Relaxed structures: Fm-3m Al(110) on Pnma LaAsTe(001)

6 cells of Al(110) on 2 of LaAsTe(001), with [001] along [100]; the film is strained by −0.7% and −0.9% in the plane and +0.9% along its normal. The learned potential PET-MAD placed the film on the substrate, for up to three pairs of terminations. DFT then relaxed up to 6 Å on each side of the interface, with the rest of the substrate held and the rest of the film rigid, and the same atoms of each slab alone.

The interface (Al54As20La20Te20), relaxed in r2SCAN+rVV10:
114
Lattice="0 7.8981 0 -8.3667 0 0 0 0 51.2" pbc="T T F"
Te -7.319 3.256 6.845
Te -3.135 3.256 6.845
La -5.221 5.448 7.433
La -1.038 5.448 7.433
As -5.231 0.599 8.067
As -1.048 0.599 8.067
As -7.319 7.234 8.979
As -3.136 7.234 8.979
La -7.321 2.127 10.129
La -3.137 2.127 10.129
Te -5.228 4.531 10.376
Te -1.045 4.531 10.376
Te -5.229 0.729 12.246
Te -1.046 0.729 12.246
La -7.321 6.134 12.193
La -3.138 6.134 12.193
As -7.321 3.251 13.408
As -3.138 3.251 13.408
As -5.229 4.647 14.207
As -1.046 4.647 14.207
La -5.229 1.764 15.422
La -1.046 1.764 15.422
Te -7.321 7.169 15.369
Te -3.138 7.169 15.369
Te -7.321 3.22 17.426
Te -3.138 3.22 17.426
La -5.229 5.713 17.373
La -1.046 5.713 17.373
As -5.229 0.698 18.588
As -1.046 0.698 18.588
As -7.321 7.2 19.387
As -3.138 7.2 19.387
Te -5.229 4.678 20.549
Te -1.046 4.678 20.549
La -7.321 2.185 20.602
La -3.138 2.185 20.602
Te -5.229 0.729 22.606
Te -1.046 0.729 22.606
La -7.321 6.134 22.553
La -3.138 6.134 22.553
As -7.321 3.251 23.768
As -3.138 3.251 23.768
As -5.229 4.647 24.567
As -1.046 4.647 24.567
Te -7.321 7.169 25.729
Te -3.138 7.169 25.729
La -5.229 1.764 25.782
La -1.046 1.764 25.782
La -5.228 5.686 27.66
La -1.045 5.693 27.705
Te -7.331 3.212 27.759
Te -3.126 3.212 27.759
As -5.227 0.587 28.922
As -1.043 0.627 28.935
As -7.347 7.157 29.766
As -3.107 7.157 29.767
Te -5.227 4.56 30.708
La -7.257 2.055 30.881
La -3.195 2.057 30.878
Te -1.04 4.555 30.936
Al -5.213 0.119 33.068
Al -5.211 4.104 33.25
Al -8.021 7.835 33.198
Al -2.4 7.84 33.194
Al -7.997 4.195 33.323
Al -2.427 4.193 33.323
Al -6.636 2.076 34.468
Al -3.786 2.075 34.467
Al -1.027 2.098 34.482
Al -6.575 6.05 34.646
Al -3.845 6.051 34.645
Al -1.028 6.033 34.734
Al -5.21 0.163 36.006
Al -7.998 0.138 36.058
Al -2.422 0.139 36.057
Al -7.983 4.015 36.121
Al -5.21 4.013 36.083
Al -2.437 4.015 36.12
Al -6.591 2.053 37.447
Al -3.828 2.053 37.448
Al -1.026 2.062 37.442
Al -6.594 6.044 37.439
Al -3.825 6.044 37.438
Al -1.026 6.034 37.473
Al -7.998 0.098 38.975
Al -5.209 0.098 38.975
Al -2.421 0.098 38.975
Al -7.998 4.047 38.975
Al -5.209 4.047 38.975
Al -2.421 4.047 38.975
Al -6.603 2.071 40.422
Al -3.814 2.071 40.422
Al -1.025 2.071 40.422
Al -6.603 6.02 40.422
Al -3.814 6.02 40.422
Al -1.025 6.02 40.422
Al -7.997 0.098 41.806
Al -5.208 0.098 41.806
Al -2.419 0.098 41.806
Al -7.997 4.047 41.806
Al -5.208 4.047 41.806
Al -2.419 4.047 41.806
Al -6.603 2.072 43.279
Al -3.814 2.072 43.279
Al -1.026 2.072 43.279
Al -6.603 6.021 43.279
Al -3.814 6.021 43.279
Al -1.026 6.021 43.279
Al -7.997 0.099 44.618
Al -5.208 0.099 44.618
Al -2.42 0.099 44.618
Al -7.997 4.048 44.618
Al -5.208 4.048 44.618
Al -2.42 4.048 44.618

The strained slab of Fm-3m Al(110) alone (Al54), relaxed in r2SCAN+rVV10:
54
Lattice="0 7.8981 0 -8.3667 0 0 0 0 25.6" pbc="T T F"
Al -7.995 0.074 7.092
Al -5.206 0.074 7.092
Al -2.418 0.074 7.092
Al -7.995 4.023 7.092
Al -5.207 4.023 7.092
Al -2.417 4.023 7.092
Al -6.601 2.049 8.438
Al -3.812 2.049 8.438
Al -1.023 2.049 8.438
Al -6.601 5.998 8.438
Al -3.812 5.998 8.438
Al -1.023 5.998 8.438
Al -7.996 0.074 9.924
Al -5.207 0.074 9.925
Al -2.418 0.074 9.924
Al -7.996 4.023 9.924
Al -5.207 4.023 9.925
Al -2.418 4.023 9.924
Al -6.601 2.049 11.277
Al -3.812 2.049 11.277
Al -1.024 2.049 11.277
Al -6.601 5.998 11.277
Al -3.812 5.998 11.277
Al -1.024 5.998 11.277
Al -7.997 0.074 12.792
Al -5.208 0.074 12.792
Al -2.419 0.074 12.792
Al -7.997 4.023 12.792
Al -5.208 4.023 12.792
Al -2.419 4.023 12.792
Al -6.601 2.047 14.239
Al -3.812 2.047 14.239
Al -1.023 2.047 14.239
Al -6.601 5.996 14.239
Al -3.812 5.996 14.239
Al -1.023 5.996 14.239
Al -7.995 0.073 15.622
Al -5.206 0.073 15.622
Al -2.417 0.073 15.622
Al -7.995 4.022 15.622
Al -5.206 4.022 15.622
Al -2.417 4.022 15.622
Al -6.602 2.048 17.095
Al -3.813 2.048 17.095
Al -1.024 2.048 17.095
Al -6.602 5.997 17.095
Al -3.813 5.997 17.095
Al -1.024 5.997 17.095
Al -7.996 0.075 18.435
Al -5.207 0.075 18.435
Al -2.418 0.075 18.435
Al -7.996 4.024 18.435
Al -5.207 4.024 18.435
Al -2.418 4.024 18.435
